Relaxed structures: Fm-3m Co2FeSi(111) on P63mc CdBr2(0001) [4H polytype]

1 cell of Co2FeSi(111) on 1 of CdBr2(0001), with [1-10] along [11-20]; the film is strained by +1.0% and +1.0% in the plane and −1.1% along its normal. The learned potential PET-MAD placed the film on the substrate, for up to three pairs of terminations. DFT then relaxed up to 6 Å on each side of the interface, with the rest of the substrate held and the rest of the film rigid, and the same atoms of each slab alone.

The interface (8 Br, 4 Cd, 8 Co, 4 Fe and 4 Si atoms), relaxed in r2SCAN+rVV10:
28
Lattice="3.99 0 0 -1.995 3.4554 0 0 0 50.4" pbc="T T F"
Br 0 2.3 6.995
Cd 1.996 1.148 8.556
Br 1.995 3.451 10.117
Br 1.995 1.152 13.259
Cd 0 2.304 14.83
Br 0 0 16.4
Br 0 2.304 19.566
Cd 1.995 1.152 21.136
Br 0 0 22.707
Br 1.982 1.208 25.835
Cd -0.013 2.363 27.379
Br -0.015 0.065 29.05
Fe -0.025 0.099 31.58
Co -0.025 2.403 32.366
Si 1.97 1.251 32.915
Co -0.026 0.101 33.885
Fe -0.026 2.404 34.683
Co 1.97 1.252 35.447
Si -0.028 0.103 36.252
Co -0.025 2.405 37.071
Fe 1.969 1.253 37.868
Co -0.026 0.102 38.666
Si -0.025 2.405 39.464
Co 1.969 1.253 40.261
Fe -0.026 0.102 41.059
Co -0.025 2.405 41.857
Si 1.969 1.253 42.654
Co -0.026 0.102 43.452

The strained slab of Fm-3m Co2FeSi(111) alone (8 Co, 4 Fe and 4 Si atoms), relaxed in r2SCAN+rVV10:
16
Lattice="3.99 0 0 -1.995 3.4554 0 0 0 25.6" pbc="T T F"
Fe -0.031 0.12 6.906
Co -0.03 2.423 7.697
Si 1.965 1.272 8.214
Co -0.032 0.12 9.21
Fe -0.032 2.424 10.014
Co 1.964 1.272 10.772
Si -0.033 0.121 11.589
Co -0.03 2.423 12.401
Fe 1.965 1.271 13.199
Co -0.03 0.119 13.997
Si -0.03 2.423 14.794
Co 1.965 1.271 15.592
Fe -0.03 0.119 16.389
Co -0.03 2.423 17.187
Si 1.965 1.271 17.985
Co -0.03 0.119 18.782

The interface (8 Br, 4 Cd, 8 Co, 4 Fe and 4 Si atoms), relaxed in r2SCAN+rVV10:
28
Lattice="3.99 0 0 -1.995 3.4554 0 0 0 50.4" pbc="T T F"
Br 0 2.3 7.028
Cd 1.996 1.148 8.589
Br 1.995 3.451 10.15
Br 1.995 1.152 13.292
Cd 0 2.304 14.863
Br 0 0 16.433
Br 0 2.304 19.598
Cd 1.995 1.152 21.169
Br 0 0 22.739
Br 1.96 1.067 25.886
Cd -0.038 2.214 27.426
Br 1.951 3.357 29.103
Co 1.939 3.323 31.494
Fe 1.937 1.02 32.219
Co -0.058 2.171 33.011
Si 1.935 3.323 33.778
Co 1.935 1.018 34.616
Fe -0.059 2.17 35.383
Co 1.936 3.321 36.189
Si 1.937 1.016 36.997
Co -0.058 2.168 37.794
Fe 1.937 3.32 38.592
Co 1.937 1.016 39.389
Si -0.058 2.168 40.187
Co 1.937 3.32 40.985
Fe 1.937 1.016 41.782
Co -0.058 2.168 42.58
Si 1.937 3.32 43.378

The strained slab of Fm-3m Co2FeSi(111) alone (8 Co, 4 Fe and 4 Si atoms), relaxed in r2SCAN+rVV10:
16
Lattice="3.99 0 0 -1.995 3.4554 0 0 0 25.6" pbc="T T F"
Co 1.929 3.307 6.877
Fe 1.929 1.003 7.638
Co -0.066 2.155 8.376
Si 1.928 3.308 9.178
Co 1.928 1.004 10.018
Fe -0.067 2.156 10.777
Co 1.928 3.308 11.59
Si 1.929 1.003 12.401
Co -0.066 2.155 13.199
Fe 1.929 3.307 13.997
Co 1.929 1.003 14.794
Si -0.066 2.155 15.592
Co 1.929 3.307 16.389
Fe 1.929 1.003 17.187
Co -0.066 2.155 17.985
Si 1.929 3.307 18.782

The interface (8 Br, 4 Cd, 8 Co, 4 Fe and 4 Si atoms), relaxed in r2SCAN+rVV10:
28
Lattice="3.99 0 0 -1.995 3.4554 0 0 0 50.4" pbc="T T F"
Br 0 2.3 6.641
Cd 1.996 1.148 8.202
Br 1.995 3.451 9.763
Br 1.995 1.152 12.905
Cd 0 2.304 14.476
Br 0 0 16.046
Br 0 2.304 19.211
Cd 1.995 1.152 20.782
Br 0 0 22.352
Br 2.011 1.146 25.497
Cd 0.018 2.297 27.058
Br -1.976 3.448 28.624
Si 2.252 0.987 31.944
Co -1.737 3.289 32.636
Fe 0.256 2.139 33.195
Co 2.246 0.989 34.233
Si -1.745 3.293 34.951
Co 0.25 2.141 35.765
Fe 2.245 0.989 36.575
Co -1.744 3.292 37.376
Si 0.251 2.14 38.174
Co 2.246 0.989 38.972
Fe -1.744 3.292 39.769
Co 0.251 2.14 40.567
Si 2.246 0.989 41.365
Co -1.744 3.292 42.162
Fe 0.251 2.14 42.96
Co 2.246 0.989 43.758

The strained slab of Fm-3m Co2FeSi(111) alone (8 Co, 4 Fe and 4 Si atoms), relaxed in r2SCAN+rVV10:
16
Lattice="3.99 0 0 -1.995 3.4554 0 0 0 25.6" pbc="T T F"
Si 2.259 0.984 6.966
Co -1.731 3.287 7.659
Fe 0.262 2.137 8.222
Co 2.252 0.988 9.255
Si -1.739 3.291 9.975
Co 0.256 2.139 10.79
Fe 2.251 0.987 11.599
Co -1.738 3.29 12.401
Si 0.257 2.138 13.199
Co 2.252 0.987 13.997
Fe -1.738 3.29 14.794
Co 0.257 2.138 15.592
Si 2.252 0.987 16.389
Co -1.738 3.29 17.187
Fe 0.257 2.138 17.985
Co 2.252 0.987 18.782
